Relaxed surfaces of CuAl2O4 (Fd-3m)

Miller indices refer to the conventional cell with roughly a = 8.1 Å. A slab's termination, or an adsorbate's site, needn't be the most stable one. Unless it was free, the lattice is the bulk crystal's, which may come from another functional.

A (100) slab with O added as an adsorbate (32 Al, 16 Cu and 65 O atoms, net moment 0.9 μB), relaxed in RPBE with the first 58 atoms held:
113
Lattice="11.5822 0 0 0 11.7277 0 0 0 22.3802" pbc="T T F"
O 4.343 3.893 6.238
O 10.134 9.756 6.238
Cu 4.343 5.688 6.324
Cu 10.134 11.552 6.324
O 1.448 1.648 6.686
O 7.238 1.648 6.686
O 1.448 4.019 6.702
O 7.239 4.019 6.702
O 1.447 7.512 6.686
O 7.24 7.512 6.686
O 1.448 9.883 6.702
O 7.239 9.883 6.702
O 10.134 1.542 6.933
O 4.343 1.594 6.928
Al 2.905 2.818 6.87
Al 5.781 2.818 6.87
O 10.134 3.977 6.915
O 4.343 7.406 6.933
O 10.134 7.458 6.928
Al 8.696 8.682 6.87
Al 11.572 8.682 6.87
O 4.343 9.841 6.915
Al 0.04 2.835 7.003
Al 8.647 2.835 7.003
Al 2.856 8.699 7.003
Al 5.831 8.699 7.003
Cu 1.363 5.763 7.344
Cu 7.324 5.763 7.344
Cu 1.532 11.627 7.344
Cu 7.154 11.627 7.344
Al 4.343 1.381 8.753
O 3.104 2.955 8.763
O 5.583 2.955 8.763
Al 10.134 4.324 8.791
O 8.818 5.773 8.796
O 11.451 5.773 8.796
Al 10.134 7.245 8.753
O 8.895 8.819 8.763
O 11.374 8.819 8.763
Al 4.343 10.187 8.791
O 3.027 11.637 8.796
O 5.66 11.637 8.796
O 8.86 2.819 8.863
O 11.409 2.819 8.863
O 3.068 8.683 8.863
O 5.618 8.683 8.863
Al 10.134 1.349 9.021
Al 4.343 7.212 9.021
O 3.084 5.769 9.119
O 5.603 5.769 9.119
O 8.875 11.633 9.119
O 11.394 11.633 9.119
Al 4.343 4.328 9.202
Al 10.134 10.192 9.202
Cu 1.48 2.918 9.945
Cu 7.206 2.918 9.945
Cu 1.415 8.782 9.945
Cu 7.271 8.782 9.945
O 10.151 7.067 10.623
Al 2.892 11.706 10.642
Al 5.758 11.67 10.633
O 4.335 1.192 10.675
O 10.128 4.508 10.747
O 4.333 10.422 10.75
Al 8.727 5.862 10.76
Al 11.57 5.853 10.774
O 10.128 1.274 10.913
O 7.315 4.576 11.039
Al 5.809 5.845 11.048
Al 2.909 5.867 11.042
O 1.418 7.134 10.973
O 4.362 7.125 10.972
O 7.295 7.13 10.983
Al 0.015 11.71 11.037
Al 8.653 11.704 11.046
O 7.09 1.223 11.056
O 1.535 1.255 11.094
O 4.356 4.506 11.093
O 1.393 4.579 11.091
O 10.106 10.369 11.055
O 1.545 10.478 11.072
O 7.141 10.464 11.089
Cu 9.859 2.75 12.065
Cu 4.34 8.75 12.274
Cu 4.362 3.073 12.632
Cu 10.137 9.071 12.601
O 8.688 5.996 12.824
Al 1.422 7.437 12.826
Al 7.292 7.41 12.834
O 8.409 0.081 12.917
Al 7.037 1.292 12.911
Al 1.512 4.52 12.941
Al 7.346 4.459 12.897
O 0.087 5.999 12.864
O 0.183 11.703 12.868
Al 1.416 1.412 12.995
O 6.194 5.891 12.98
O 2.595 5.971 12.971
O 2.644 8.837 13.049
Al 7.199 10.25 12.953
Al 1.434 10.297 12.96
O 6.037 8.771 13.059
O 6.319 2.922 13.194
O 2.475 2.961 13.16
O 0.289 8.855 13.23
O 8.397 8.867 13.233
Cu 10.176 5.001 13.443
O 8.896 3.623 13.487
O 6.042 11.631 13.504
O 2.467 0.006 13.617
O 11.436 2.419 13.566
Cu 4.255 11.696 13.731
O 0.079 3.81 13.986

A (100) slab (32 Al, 16 Cu and 64 O atoms, net moment 1.4 μB), relaxed in RPBE with the first 58 atoms held:
112
Lattice="11.5822 0 0 0 11.7277 0 0 0 22.3802" pbc="T T F"
O 4.343 3.893 6.238
O 10.134 9.756 6.238
Cu 4.343 5.688 6.324
Cu 10.134 11.552 6.324
O 1.448 1.648 6.686
O 7.238 1.648 6.686
O 1.448 4.019 6.702
O 7.239 4.019 6.702
O 1.447 7.512 6.686
O 7.24 7.512 6.686
O 1.448 9.883 6.702
O 7.239 9.883 6.702
O 10.134 1.542 6.933
O 4.343 1.594 6.928
Al 2.905 2.818 6.87
Al 5.781 2.818 6.87
O 10.134 3.977 6.915
O 4.343 7.406 6.933
O 10.134 7.458 6.928
Al 8.696 8.682 6.87
Al 11.572 8.682 6.87
O 4.343 9.841 6.915
Al 0.04 2.835 7.003
Al 8.647 2.835 7.003
Al 2.856 8.699 7.003
Al 5.831 8.699 7.003
Cu 1.363 5.763 7.344
Cu 7.324 5.763 7.344
Cu 1.532 11.627 7.344
Cu 7.154 11.627 7.344
Al 4.343 1.381 8.753
O 3.104 2.955 8.763
O 5.583 2.955 8.763
Al 10.134 4.324 8.791
O 8.818 5.773 8.796
O 11.451 5.773 8.796
Al 10.134 7.245 8.753
O 8.895 8.819 8.763
O 11.374 8.819 8.763
Al 4.343 10.187 8.791
O 3.027 11.637 8.796
O 5.66 11.637 8.796
O 8.86 2.819 8.863
O 11.409 2.819 8.863
O 3.068 8.683 8.863
O 5.618 8.683 8.863
Al 10.134 1.349 9.021
Al 4.343 7.212 9.021
O 3.084 5.769 9.119
O 5.603 5.769 9.119
O 8.875 11.633 9.119
O 11.394 11.633 9.119
Al 4.343 4.328 9.202
Al 10.134 10.192 9.202
Cu 1.48 2.918 9.945
Cu 7.206 2.918 9.945
Cu 1.415 8.782 9.945
Cu 7.271 8.782 9.945
O 10.163 7.079 10.637
Al 2.897 11.695 10.649
Al 5.762 11.668 10.635
O 4.342 1.187 10.67
O 10.147 4.54 10.724
Al 11.578 5.836 10.71
O 4.334 10.417 10.747
Al 8.738 5.861 10.768
O 10.13 1.278 10.932
O 1.406 4.584 11.003
O 7.32 4.567 11.024
Al 2.901 5.848 11.047
Al 5.808 5.834 11.043
O 1.383 7.117 11.003
O 4.351 7.118 10.974
O 7.287 7.131 10.966
Al 0.011 11.717 11.043
O 1.545 1.235 11.055
O 7.102 1.221 11.06
O 4.371 4.494 11.077
O 10.111 10.365 11.054
O 1.54 10.46 11.084
O 7.146 10.462 11.083
Al 8.666 11.713 11.055
Cu 10.055 2.782 12.159
Cu 4.309 8.711 12.299
Cu 4.444 3.097 12.616
Cu 10.124 9.022 12.561
O 8.645 6.001 12.801
Al 7.275 7.392 12.824
O 0.182 0.011 12.88
O 8.409 0.058 12.928
Al 7.061 1.291 12.914
Al 1.399 1.48 12.945
Al 1.449 4.353 12.862
Al 7.363 4.45 12.889
O 2.58 5.863 12.926
Al 1.399 7.337 12.868
Al 7.195 10.241 12.942
O 6.173 5.871 12.958
Al 1.415 10.284 12.958
O 2.641 2.936 13.141
O 0.152 5.841 13.066
O 2.616 8.779 13.086
O 6.023 8.762 13.052
O 6.339 2.916 13.193
O 0.239 2.957 13.171
O 0.27 8.814 13.208
O 8.386 8.851 13.219
O 8.875 3.577 13.501
Cu 10.135 4.973 13.467
O 6.036 11.63 13.487
O 2.472 0.007 13.555
Cu 4.25 11.687 13.728
